Relaxed surfaces of SrAg (Cmcm)

Miller indices refer to the conventional cell with roughly a = 4.3 Å, b = 12.1 Å, c = 4.8 Å. A slab's termination, or an adsorbate's site, needn't be the most stable one. Unless it was free, the lattice is the bulk crystal's, which may come from another functional.

A (111) slab (10 Ag and 10 Sr atoms), relaxed in r2SCAN:
20
Lattice="6.3564 0 0 -1.5641 6.3389 0 0 0 29.1086" pbc="T T F"
Ag 0.019 6.036 7.932
Sr 1.555 3.067 7.96
Sr 4.77 0.468 8.67
Ag 4.794 3.858 8.859
Ag -0.016 2.437 10.811
Sr -0.007 5.811 11.095
Sr 3.232 3.265 11.738
Ag 4.813 0.29 11.987
Ag 4.765 5.21 13.996
Sr -0.007 2.24 14.193
Sr 1.671 6.013 14.915
Ag 3.255 3.043 15.112
Ag 4.772 1.624 17.122
Sr 4.789 4.987 17.37
Sr 1.671 2.442 18.014
Ag 1.68 5.816 18.298
Ag 3.227 4.395 20.25
Sr 4.815 1.446 20.439
Sr 0.109 5.186 21.149
Ag 1.645 2.217 21.176
